Relaxed surfaces of InRbSr6Nb16O32 (Pm)

Miller indices refer to the conventional cell with roughly a = 5.1 Å, b = 5.9 Å, c = 25.8 Å, beta = 90.1°. A slab's termination, or an adsorbate's site, needn't be the most stable one. Unless it was free, the lattice is the bulk crystal's, which may come from another functional.

A (122) slab (5 In, 80 Nb, 160 O, 5 Rb and 30 Sr atoms), relaxed in r2SCAN with the first 140 atoms held:
280
Lattice="11.7845 0 0 -3.1225 26.354 0 0 0 30.9993" pbc="T T F"
Nb 2.16 1.697 12.5
Nb 5.118 1.733 12.499
Nb 8.052 1.697 12.5
Nb 11.011 1.665 12.486
O 9.608 6.722 12.532
O 0.801 6.753 12.544
O 3.736 6.715 12.567
O 6.691 6.782 12.55
Nb 3.457 15.24 12.622
Nb 0.501 15.283 12.633
Nb 6.396 15.282 12.638
Nb 9.357 15.284 12.626
O 2.065 20.301 12.656
O 5.038 20.318 12.674
O 7.983 20.293 12.7
O -0.857 20.356 12.683
Sr 6.316 24.853 12.799
Sr 11.194 4.856 12.995
O 0.786 9.189 13.023
O 3.737 9.2 13.009
O 6.679 9.215 13.028
O 9.641 9.196 13.029
In 1.83 12.039 12.96
Sr 3.649 18.408 13.121
O 5.035 22.83 13.161
O -0.855 22.869 13.167
O 2.091 22.883 13.2
O 7.958 22.892 13.156
O 2.163 0.137 13.929
O 5.106 0.083 13.89
O 8.051 0.098 13.924
O 11.024 0.075 13.934
Sr 3.548 4.562 13.97
O 0.534 13.714 14.046
O 3.439 13.725 14.069
O 9.334 13.724 14.074
O 6.405 13.773 14.07
Sr 7.789 18.121 14.096
Rb 5.231 11.253 14.273
Sr -2.242 24.472 14.293
O 2.16 2.648 14.416
O 8.054 2.61 14.407
O 5.132 2.665 14.435
O 10.998 2.673 14.391
Nb 0.802 7.695 14.467
Nb 3.74 7.725 14.468
Nb 6.686 7.698 14.453
Nb 9.614 7.688 14.472
O 0.502 16.183 14.542
O 3.455 16.252 14.524
O 6.387 16.225 14.554
O 9.37 16.244 14.563
Nb 2.079 21.234 14.591
Nb -0.855 21.27 14.591
Nb 5.038 21.27 14.591
Nb 7.971 21.303 14.604
Nb 0.699 1.249 15.005
Nb 3.633 1.213 15.005
Nb 6.592 1.181 14.991
Nb 9.525 1.213 15.005
O 5.189 6.237 15.037
O 8.166 6.269 15.049
O -0.682 6.231 15.072
O 2.272 6.297 15.056
Nb -0.962 14.756 15.127
Nb 1.977 14.798 15.143
Nb 4.938 14.8 15.131
Nb 7.866 14.799 15.138
O 0.619 19.833 15.179
O 3.565 19.808 15.205
O 9.431 19.817 15.161
O 6.508 19.872 15.188
Sr 1.898 24.369 15.304
Sr 6.776 4.372 15.5
O -0.682 8.716 15.514
O 2.26 8.731 15.533
O 5.222 8.712 15.534
O 8.151 8.705 15.529
In 9.195 11.555 15.466
Sr -0.77 17.924 15.627
O 0.616 22.346 15.666
O -2.328 22.399 15.706
O 3.539 22.408 15.662
O 6.511 22.385 15.672
O 3.483 25.945 16.439
O -2.435 25.953 16.395
O 0.51 25.968 16.429
O 6.406 26.007 16.434
Sr 10.913 4.078 16.475
O -0.98 13.241 16.574
O 4.915 13.24 16.579
O 7.899 13.229 16.551
O 1.986 13.289 16.575
Sr 3.37 17.636 16.602
Rb 0.812 10.769 16.778
Sr 5.124 23.988 16.798
O 3.635 2.126 16.913
O 0.713 2.181 16.94
O 6.579 2.189 16.896
O 9.526 2.164 16.921
Nb -0.679 7.241 16.974
Nb 2.268 7.214 16.958
Nb 5.195 7.204 16.977
Nb 8.168 7.211 16.972
O 7.868 15.699 17.047
O -0.964 15.768 17.03
O 1.968 15.741 17.059
O 4.951 15.76 17.068
Nb -2.34 20.75 17.096
Nb 0.619 20.786 17.096
Nb 3.552 20.819 17.11
Nb 6.511 20.786 17.096
Nb 2.173 0.697 17.497
Nb 5.106 0.729 17.51
Nb 10.999 0.729 17.51
Nb 8.065 0.765 17.51
O 0.77 5.753 17.542
O 6.683 5.747 17.577
O 3.747 5.785 17.554
O 9.637 5.813 17.561
Nb 0.519 14.316 17.636
Nb 3.447 14.315 17.643
Nb 6.403 14.272 17.633
Nb 9.343 14.314 17.648
O -0.854 19.324 17.71
O 5.012 19.333 17.666
O 7.984 19.349 17.684
O 2.089 19.388 17.693
Sr -2.521 23.885 17.809
Sr 2.357 3.888 18.005
O 0.803 8.228 18.039
O 3.732 8.221 18.034
O 6.684 8.232 18.019
O 9.625 8.247 18.038
In 4.776 11.071 17.971
Sr 6.596 17.44 18.132
O -0.88 21.923 18.167
O 2.092 21.901 18.177
O 5.038 21.915 18.211
O 7.981 21.861 18.172
Sr 4.732 18.904 9.058
O 3.531 14.63 9.237
O 6.323 14.66 9.207
O 9.4 14.542 9.269
O 0.464 14.565 9.252
In -0.785 12.774 9.504
In 4.91 12.815 9.575
O 0.537 17.008 9.608
O 9.297 17.018 9.603
O 3.443 17.116 9.639
O 6.378 17.215 9.635
Nb -0.846 22.176 9.676
Nb 2.077 22.175 9.672
Nb 5.053 22.248 9.696
Nb 7.966 22.251 9.698
O 6.482 20.761 10.034
Nb 7.867 15.629 10.064
Nb 1.995 15.654 10.079
Nb -0.982 15.759 10.079
Nb 4.927 15.797 10.141
O -2.338 20.813 10.138
O 0.627 20.819 10.207
O 3.582 20.786 10.151
Sr -1.126 25.487 10.375
O 0.592 23.425 10.55
Sr 8.093 18.8 10.556
O 3.555 23.335 10.621
O -2.308 23.355 10.649
O 6.516 23.307 10.714
Sr 0.459 18.597 11.343
O 3.628 0.5 11.53
Sr 7.887 4.86 11.511
O 0.695 0.543 11.574
O 9.518 0.618 11.592
O 6.578 0.652 11.559
O -0.969 14.229 11.562
O 1.969 14.193 11.597
O 4.944 14.219 11.555
O 7.862 14.256 11.578
Sr 2.218 25.026 11.762
Rb 8.553 11.763 11.928
O 0.674 3.028 12.044
O -0.961 16.691 12.01
O 1.993 16.695 12.019
O 4.92 16.669 12.049
O 7.879 16.72 12.003
O 3.628 3.031 12.059
O 6.583 3.118 12.076
O 9.512 3.168 12.05
Nb 2.27 8.115 12.084
Nb 5.192 8.111 12.067
Nb -0.678 8.156 12.066
Nb 8.164 8.169 12.076
Nb 3.564 21.744 12.09
Nb 6.5 21.696 12.109
Nb -2.325 21.753 12.093
Nb 0.606 21.789 12.127
O 4.923 25.485 18.926
Sr 6.578 3.621 19.002
O -0.945 25.497 18.978
O 7.873 25.501 18.954
O 1.962 25.552 18.981
O 0.504 12.744 19.081
O 3.497 12.713 19.148
O 9.333 12.758 19.145
O 6.379 12.725 19.191
Sr -1.082 17.218 19.15
O 10.976 1.643 19.431
O 2.144 1.724 19.411
O 5.113 1.701 19.412
O 8.08 1.684 19.446
Nb 9.663 6.647 19.393
Nb 0.754 6.662 19.399
Rb 8.217 10.179 19.384
Nb 3.729 6.718 19.477
Nb 6.703 6.751 19.488
O 6.4 15.252 19.543
O 3.418 15.228 19.643
O 9.359 15.238 19.628
Nb -0.857 20.332 19.622
Nb 2.098 20.283 19.586
Nb 5.04 20.252 19.603
Nb 7.985 20.308 19.591
Sr 0.693 23.436 19.551
O 11.117 5.191 19.709
O 0.538 15.264 19.733
Nb 9.529 0.231 19.988
Nb 0.673 0.273 20.021
Nb 3.634 0.341 20.006
Nb 6.57 0.274 20.018
O 0.628 18.81 20.045
O 3.562 18.863 20.013
O 6.526 18.956 20.041
O 2.235 5.269 20.052
O 8.198 5.27 20.051
O 5.229 5.352 20.071
Nb -0.953 13.806 20.063
Nb 1.955 13.768 20.053
Nb 4.946 13.895 20.081
Nb 7.87 13.885 20.06
O 9.463 18.986 20.08
Sr 4.788 23.33 20.351
O 5.189 7.802 20.528
O 3.564 21.339 20.539
O -2.324 21.48 20.519
O 2.162 7.689 20.592
O 8.295 7.699 20.576
Sr 2.246 17.134 20.637
O 0.634 21.326 20.566
O 6.516 21.499 20.567
O -0.677 7.546 20.679
Sr 9.828 3.523 20.834
O 0.485 25.099 21.441
Sr 1.928 3.303 21.532
O -2.455 25.044 21.5
O 3.445 25.046 21.499
O 6.418 24.954 21.567
Sr 8.138 22.9 21.687
O 9.504 1.223 21.906
Rb 3.592 9.788 21.889
O 6.56 1.248 21.95
O 0.664 1.251 21.965
Nb 5.217 6.308 21.959
O 3.637 1.313 22.055
Nb 2.382 6.431 22.121
Nb 8.026 6.469 22.131
O 3.708 4.824 22.438
O 6.72 4.925 22.44
O 0.737 5.266 22.374
O 9.744 5.35 22.377
Nb -0.963 26.185 22.433
Nb 1.959 26.167 22.426
Nb 4.93 26.21 22.439
Nb 7.851 26.221 22.444
Nb -0.681 6.867 22.485
Sr 5.36 3.147 22.922
O 3.785 7.321 23.026
O 6.637 7.377 22.984
O 0.934 7.645 23.052
O 9.572 7.693 23.083

A (12-2) slab (5 In, 80 Nb, 160 O, 5 Rb and 30 Sr atoms), relaxed in r2SCAN with the first 117 atoms held:
280
Lattice="11.7845 0 0 2.7706 26.3933 0 0 0 29.5077" pbc="T T F"
O 2.16 6.109 12.334
O 5.132 6.131 12.345
O 8.054 6.07 12.341
O 10.998 6.122 12.301
O 3.449 19.685 12.315
O 6.402 19.741 12.272
O 9.334 19.728 12.31
O 12.317 19.749 12.311
Sr 9.439 1.657 12.413
In 4.776 15.25 12.425
Sr 6.776 8.115 12.683
Sr 13.961 21.707 12.657
O 5.106 3.536 12.821
O 2.163 3.601 12.837
O 8.051 3.563 12.847
O 3.48 17.212 12.794
O 6.385 17.231 12.81
O 12.281 17.232 12.816
O 9.352 17.276 12.793
O 11.024 3.545 12.865
Nb 3.565 24.912 12.93
Nb 6.499 24.948 12.93
Nb 9.457 24.912 12.93
Nb 12.391 24.879 12.944
Nb 2.268 11.298 12.953
Nb 5.195 11.296 12.974
Nb 8.168 11.3 12.967
Nb 11.105 11.329 12.956
Nb 0.699 5.038 13.41
Nb 3.633 5.005 13.424
Nb 6.592 4.97 13.424
Nb 9.525 5.005 13.424
Nb 1.984 18.587 13.398
Nb 4.924 18.631 13.397
Nb 7.884 18.629 13.385
Nb 10.813 18.63 13.392
O 6.684 12.642 13.548
O 10.928 26.316 13.517
O 5.039 26.354 13.507
O 7.984 26.38 13.533
O 13.851 26.371 13.489
O 3.732 12.638 13.565
O 12.587 12.646 13.567
O 9.625 12.664 13.56
Sr 10.913 8.213 13.696
Sr 6.317 21.811 13.668
Sr 0.881 1.871 13.94
Rb 8.178 15.021 13.938
O 3.747 10.202 14.046
O 9.637 10.231 14.042
O 12.555 10.168 14.047
O 5.036 23.846 14.013
O 7.958 23.784 14.009
O 10.931 23.806 14.02
O 6.683 10.175 14.082
O 13.877 23.793 14.053
O 0.713 6.634 14.846
O 3.635 6.573 14.842
O 6.579 6.626 14.803
O 9.526 6.612 14.836
O 4.915 20.231 14.812
O 10.814 20.188 14.816
O 13.767 20.245 14.774
O 7.898 20.252 14.813
Sr 5.02 2.16 14.914
In 12.142 15.753 14.927
Sr 2.357 8.618 15.184
Sr 9.542 22.21 15.159
O 0.687 4.039 15.323
O 3.632 4.066 15.348
O 9.528 4.104 15.339
O 1.966 17.734 15.312
O 7.862 17.735 15.317
O 10.846 17.715 15.295
O 4.933 17.779 15.294
O 6.605 4.048 15.367
Nb 5.038 25.415 15.431
Nb 7.972 25.382 15.445
Nb 10.931 25.415 15.432
Nb 13.864 25.451 15.432
Nb 3.749 11.804 15.468
Nb 6.686 11.832 15.458
Nb 9.633 11.801 15.454
Nb 12.561 11.799 15.475
Nb 2.173 5.473 15.925
Nb 5.106 5.508 15.925
Nb 8.065 5.541 15.911
Nb 10.999 5.508 15.926
Nb 3.466 19.132 15.887
Nb 6.394 19.133 15.893
Nb 9.35 19.09 15.9
Nb 12.289 19.134 15.898
O 3.738 0.425 16.018
O 0.795 0.49 16.034
O 6.661 0.481 15.99
O 9.634 0.464 16.009
O 2.265 13.145 16.049
O 8.169 13.149 16.069
O 11.098 13.141 16.067
O 5.206 13.167 16.061
Sr 6.494 8.716 16.198
Sr 13.682 22.314 16.17
Sr 8.246 2.374 16.442
Rb 3.759 15.524 16.439
O 5.218 10.734 16.543
O 8.136 10.671 16.549
O 11.113 10.705 16.548
O 3.539 24.287 16.511
O 6.512 24.309 16.521
O 12.401 24.349 16.515
O 2.264 10.678 16.584
O 9.458 24.296 16.555
O 2.16 7.129 17.304
O 6.395 20.691 17.318
O 9.349 20.748 17.275
O 12.281 20.734 17.313
O 3.479 20.756 17.314
Nb 5.211 10.39 8.037
Nb 8.178 10.447 8.013
Nb 11.09 10.417 8.03
Nb 2.279 10.41 8.059
O 3.766 11.747 8.458
O 6.673 11.739 8.472
O 9.643 11.715 8.53
O 12.578 11.709 8.464
Sr 7.912 7.091 8.834
O 9.609 9.155 8.841
O 6.714 9.236 8.86
O 12.574 9.243 8.892
O 3.743 9.28 8.963
Rb 5.352 14.233 9.06
In 9.373 15.136 9.537
Sr 2.007 1.317 9.918
O 0.688 5.538 9.979
O 3.619 5.521 9.95
O 6.578 5.677 9.996
O 9.526 5.697 9.951
O 4.996 19.114 9.966
O 7.831 19.176 9.972
O 10.795 19.152 9.962
O 13.748 19.203 10.031
Sr 6.353 21.008 10.031
Sr 11.257 7.54 10.137
O 7.921 16.697 10.372
O 10.753 16.712 10.405
O 1.986 16.795 10.434
O 3.622 3.013 10.489
O 0.691 3.066 10.517
O 6.573 3.186 10.451
O 9.511 3.157 10.491
Nb 6.693 10.822 10.461
Nb 9.621 10.821 10.485
Nb 12.584 10.828 10.471
Nb 3.746 10.876 10.468
O 4.927 16.67 10.494
Nb 5.044 24.392 10.512
Nb 7.966 24.406 10.506
Nb 10.918 24.513 10.513
Nb 13.883 24.486 10.514
Nb 3.413 18.116 10.833
Nb 12.327 18.084 10.837
Nb 2.154 4.486 10.935
Nb 5.108 4.535 10.9
Nb 8.051 4.509 10.933
Nb 10.998 4.457 10.92
Sr 3.561 7.643 10.947
Nb 6.413 17.98 10.877
Nb 9.332 18.102 10.869
O 6.479 25.892 10.862
O 11.105 12.156 11.039
O 9.443 25.848 10.989
O 3.578 25.856 10.99
O 2.257 12.181 11.054
O 5.232 12.172 11.053
O 8.155 12.151 11.056
Sr 10.745 21.187 11.053
O 12.41 25.855 11.06
Sr 5.325 1.43 11.397
Rb 12.58 14.543 11.437
O 9.46 23.317 11.438
O 12.384 23.264 11.406
O 2.279 9.733 11.486
O 5.197 9.677 11.497
O 8.17 9.696 11.502
O 11.105 9.678 11.537
O 3.57 23.299 11.454
O 6.507 23.235 11.55
O 5.108 7.107 17.342
Sr 0.659 2.641 17.45
O 8.077 7.113 17.367
O 10.986 7.058 17.369
In 7.882 15.371 17.56
Sr 5.12 22.735 17.703
O 8.045 4.543 17.835
O 11.006 4.564 17.844
O 3.452 18.227 17.841
O 6.391 18.263 17.797
O 9.381 18.278 17.818
O 12.3 18.279 17.803
O 2.192 4.574 17.879
O 5.092 4.623 17.858
Sr 9.735 9.194 17.89
Nb 3.558 25.874 17.942
Nb 6.515 25.918 17.922
Nb 12.406 25.921 17.919
Nb 9.445 25.954 17.921
Nb 5.203 12.332 17.972
Nb 8.158 12.279 18.012
Nb 2.258 12.422 17.993
Nb 11.109 12.406 17.996
Nb 9.535 5.943 18.414
Nb 0.683 6.002 18.425
Nb 6.573 6.008 18.427
Nb 3.64 6.058 18.392
O 6.713 13.625 18.427
O 9.555 13.707 18.374
O 12.569 13.713 18.378
Nb 4.943 19.606 18.398
Nb 7.869 19.587 18.359
Nb 10.83 19.637 18.373
Nb 13.768 19.625 18.373
O 5.198 0.926 18.543
O 11.119 0.9 18.511
O 2.264 0.958 18.511
O 8.161 0.97 18.528
O 3.762 13.605 18.475
Sr 2.025 9.313 18.7
Sr 9.265 22.862 18.794
O 3.748 11.12 18.941
O 6.66 11.186 18.924
O 9.654 11.295 18.925
O 12.589 11.305 18.886
O 5.043 24.8 19.031
O 7.974 24.849 18.957
O 10.937 24.795 18.974
O 13.853 24.815 18.996
Rb 11.136 16.03 19.068
Sr 3.866 2.87 19.231
O 9.512 7.566 19.818
In 3.625 16.738 19.816
O 4.951 21.266 19.848
O 6.561 7.624 19.874
O 12.469 7.612 19.876
O 3.654 7.706 19.946
O 7.862 21.217 19.938
Sr 7.937 3.078 19.976
O 13.767 21.22 19.975
O 10.851 21.262 19.997
Sr 5.355 9.774 20.108
O 3.618 5.104 20.323
O 2.037 18.666 20.313
O 7.884 18.701 20.31
O 10.825 18.681 20.308
Sr 12.484 23.326 20.282
Nb 11.116 0.01 20.428
O 0.671 5.066 20.383
O 6.575 5.08 20.387
O 4.889 18.709 20.398
Nb 2.275 0.025 20.45
O 9.551 5.021 20.49
Nb 7.999 26.306 20.482
Nb 10.909 26.35 20.471
Nb 2.165 6.47 20.839
Nb 5.093 6.46 20.841
Nb 8.059 6.51 20.83
Nb 10.985 6.518 20.825
Nb 6.453 20.043 20.804
Nb 9.337 20.012 20.823
Nb 12.31 19.973 20.825
Nb 3.432 20.096 20.831
O 6.687 1.298 20.893
O 0.784 1.396 20.906
O 9.655 1.49 20.89
O 3.756 1.287 20.95
O 6.466 25.216 21.324
O 9.489 25.206 21.256
O 3.578 25.266 21.334
Sr 5.043 23.418 21.379
O 12.438 25.357 21.389
Sr 11.268 3.181 21.454

A (122) slab (5 In, 80 Nb, 160 O, 5 Rb and 30 Sr atoms), relaxed in r2SCAN with the first 106 atoms held:
280
Lattice="11.7845 0 0 -3.1225 26.354 0 0 0 28.6659" pbc="T T F"
Nb -0.679 8.182 11.948
Nb 2.249 8.173 11.966
Nb 5.221 8.179 11.962
Nb 8.159 8.21 11.963
O -0.978 16.709 12.049
O 4.921 16.667 12.037
O 7.874 16.736 12.019
O 2.005 16.729 12.058
Nb 6.498 21.718 12.086
Nb -2.328 21.754 12.086
Nb 0.606 21.787 12.099
Nb 3.564 21.754 12.085
Nb 2.16 1.697 12.5
Nb 5.118 1.733 12.499
Nb 8.052 1.697 12.5
Nb 11.011 1.665 12.486
O 9.608 6.722 12.532
O 0.801 6.753 12.544
O 3.736 6.715 12.567
O 6.691 6.782 12.55
Nb 3.457 15.24 12.622
Nb 0.501 15.283 12.633
Nb 6.396 15.282 12.638
Nb 9.357 15.284 12.626
O 2.065 20.301 12.656
O 5.038 20.318 12.674
O 7.983 20.293 12.7
O -0.857 20.356 12.683
Sr 6.316 24.853 12.799
Sr 11.194 4.856 12.995
O 0.786 9.189 13.023
O 3.737 9.2 13.009
O 6.679 9.215 13.028
O 9.641 9.196 13.029
In 1.83 12.039 12.96
Sr 3.649 18.408 13.121
O 5.035 22.83 13.161
O -0.855 22.869 13.167
O 2.091 22.883 13.2
O 7.958 22.892 13.156
O 2.163 0.137 13.929
O 5.106 0.083 13.89
O 8.051 0.098 13.924
O 11.024 0.075 13.934
Sr 3.548 4.562 13.97
O 0.534 13.714 14.046
O 3.439 13.725 14.069
O 9.334 13.724 14.074
O 6.405 13.773 14.07
Sr 7.789 18.121 14.096
Rb 5.231 11.253 14.273
Sr -2.242 24.472 14.293
O 2.16 2.648 14.416
O 8.054 2.61 14.407
O 5.132 2.665 14.435
O 10.998 2.673 14.391
Nb 0.802 7.695 14.467
Nb 3.74 7.725 14.468
Nb 6.686 7.698 14.453
Nb 9.614 7.688 14.472
O 0.502 16.183 14.542
O 3.455 16.252 14.524
O 6.387 16.225 14.554
O 9.37 16.244 14.563
Nb 2.079 21.234 14.591
Nb -0.855 21.27 14.591
Nb 5.038 21.27 14.591
Nb 7.971 21.303 14.604
Nb 0.699 1.249 15.005
Nb 3.633 1.213 15.005
Nb 6.592 1.181 14.991
Nb 9.525 1.213 15.005
O 5.189 6.237 15.037
O 8.166 6.269 15.049
O -0.682 6.231 15.072
O 2.272 6.297 15.056
Nb -0.962 14.756 15.127
Nb 1.977 14.798 15.143
Nb 4.938 14.8 15.131
Nb 7.866 14.799 15.138
O 0.619 19.833 15.179
O 3.565 19.808 15.205
O 9.431 19.817 15.161
O 6.508 19.872 15.188
Sr 1.898 24.369 15.304
Sr 6.776 4.372 15.5
O -0.682 8.716 15.514
O 2.26 8.731 15.533
O 5.222 8.712 15.534
O 8.151 8.705 15.529
In 9.195 11.555 15.466
Sr -0.77 17.924 15.627
O 0.616 22.346 15.666
O -2.328 22.399 15.706
O 3.539 22.408 15.662
O 6.511 22.385 15.672
O 3.483 25.945 16.439
O -2.435 25.953 16.395
O 0.51 25.968 16.429
O 6.406 26.007 16.434
Sr 10.913 4.078 16.475
O -0.98 13.241 16.574
O 4.915 13.24 16.579
O 7.899 13.229 16.551
O 1.986 13.289 16.575
Sr 3.37 17.636 16.602
In -1.048 13.159 8.324
Sr 0.544 5.326 8.937
O 2.128 1.13 9.036
O 8.109 0.99 9.112
O 10.993 1.042 9.099
Sr 4.767 18.949 9.073
Sr 6.419 25.536 9.1
O 5.081 0.987 9.164
O 0.459 14.609 9.193
O 9.38 14.633 9.178
O 6.387 14.744 9.168
O 3.461 14.8 9.175
Rb 2.451 12.372 9.282
O 5.107 3.465 9.528
O 8.043 3.451 9.473
O 11.016 3.56 9.508
O 2.147 3.652 9.526
Nb 3.731 8.646 9.527
Nb 9.635 8.65 9.536
Nb 0.801 8.696 9.531
Nb 6.669 8.665 9.558
O 0.508 17.069 9.635
O 9.33 17.09 9.646
O 3.452 17.213 9.731
O 6.386 17.25 9.664
Nb -0.875 22.148 9.659
Nb 2.098 22.173 9.659
Nb 7.964 22.241 9.655
Nb 5.045 22.255 9.665
Nb 3.658 2.123 9.948
Nb 6.57 2.082 9.937
O 2.227 7.195 9.854
O 5.218 7.25 9.946
O -0.658 7.263 9.901
Nb 0.681 2.178 9.995
Nb 9.525 2.194 9.977
O 8.155 7.283 9.983
O 6.471 20.753 10.018
Nb 7.882 15.743 10.083
Nb -0.972 15.774 10.115
Nb 1.99 15.77 10.091
Nb 4.907 15.8 10.117
O -2.336 20.802 10.147
Sr -1.075 25.447 10.138
In 6.354 12.756 10.154
O 0.627 20.813 10.199
O 3.571 20.798 10.151
Sr 3.858 5.256 10.446
O -0.683 9.748 10.448
O 8.178 9.747 10.425
O 2.276 9.732 10.463
O 5.171 9.712 10.45
O 0.589 23.405 10.536
Sr 8.079 18.849 10.592
O -2.333 23.343 10.595
O 3.571 23.362 10.593
O 6.508 23.424 10.698
Sr 7.946 5.047 11.192
O 0.711 0.596 11.434
O 3.625 0.57 11.448
O 9.528 0.575 11.411
Sr 0.438 18.619 11.39
O 6.591 0.628 11.469
O 1.977 14.225 11.549
O 4.964 14.218 11.516
O 7.847 14.232 11.529
O -0.966 14.266 11.564
Sr 2.164 25.011 11.684
O 0.683 3.074 11.907
O 3.633 3.135 11.887
O 6.6 3.094 11.873
O 9.536 3.129 11.911
Rb 9.585 11.781 11.863
Sr 5.117 23.956 16.844
O 3.623 2.109 16.93
O 0.707 2.158 16.947
O 6.58 2.172 16.906
O 9.525 2.151 16.925
Nb 2.265 7.207 16.905
Nb -0.667 7.236 16.978
Nb 5.187 7.194 16.966
Nb 8.158 7.2 16.966
Rb 0.901 10.738 17.01
O -0.963 15.764 17.049
O 1.978 15.732 17.086
O 4.948 15.735 17.099
O 7.848 15.686 17.081
Nb -2.346 20.738 17.084
Nb 0.617 20.778 17.082
Nb 3.553 20.819 17.103
Nb 6.509 20.774 17.083
Nb 2.172 0.679 17.486
Nb 5.108 0.725 17.496
Nb 10.992 0.729 17.495
Nb 8.064 0.755 17.515
O 0.811 5.781 17.546
O 6.662 5.746 17.573
O 3.696 5.786 17.604
O 9.65 5.826 17.551
Nb 6.389 14.232 17.607
Nb 0.516 14.326 17.615
Nb 3.459 14.289 17.622
Nb 9.341 14.317 17.627
O -0.857 19.337 17.7
O 5.024 19.345 17.675
O 2.095 19.405 17.676
O 7.958 19.374 17.712
Sr -2.515 23.813 17.91
O 6.67 8.193 18.033
O 9.622 8.24 18.043
O 0.864 8.186 18.073
O 3.703 8.167 18.099
O 7.968 21.842 18.117
O -0.851 21.902 18.137
Sr 2.294 3.869 18.247
O 2.065 21.881 18.156
O 5.036 21.895 18.187
Sr 6.602 17.416 18.414
O 4.932 25.405 18.91
Sr 6.485 3.639 19.006
O 3.44 12.733 19.048
O -0.935 25.418 19.047
O 1.99 25.486 18.996
O 7.863 25.472 18.993
O 0.479 12.746 19.057
O 9.346 12.753 19.121
Rb 8.026 10.213 19.248
O 6.44 12.699 19.169
Sr -1.08 17.223 19.163
O 2.15 1.655 19.392
O 5.116 1.672 19.442
O 10.992 1.68 19.447
Sr 0.724 23.379 19.449
Nb 9.628 6.734 19.471
Nb 6.712 6.778 19.522
O 8.089 1.724 19.576
Nb 3.803 6.667 19.563
Nb 0.711 6.833 19.603
O 6.372 15.164 19.595
O 9.353 15.224 19.637
Nb 2.095 20.293 19.591
Nb 5.037 20.278 19.612
Nb -0.881 20.352 19.636
Nb 7.99 20.391 19.648
O 0.541 15.249 19.738
O 3.432 15.159 19.711
Nb 6.591 0.237 19.94
Nb 9.522 0.226 19.929
Nb 0.677 0.296 19.928
Nb 3.654 0.323 19.928
O 8.186 5.24 19.887
O 11.108 5.318 19.886
O 5.246 5.378 20.003
O 2.239 5.464 19.957
Nb 1.967 13.723 20.025
Nb 4.913 13.745 20.014
Nb -0.958 13.795 20.043
Nb 7.884 13.838 20.034
O 0.635 18.816 20.057
O 3.546 18.905 20.068
O 6.518 19.022 20.119
O 9.453 19.011 20.062
O 2.358 7.867 20.339
In 3.726 9.662 20.282
O 8.163 7.718 20.414
O 5.168 7.847 20.395
O -2.305 21.491 20.417
Sr 9.803 3.57 20.498
O -0.68 7.719 20.49
O 3.568 21.425 20.495
O 6.453 21.484 20.479
Sr 5.017 23.285 20.525
Sr 2.24 17.126 20.617
O 0.648 21.341 20.55
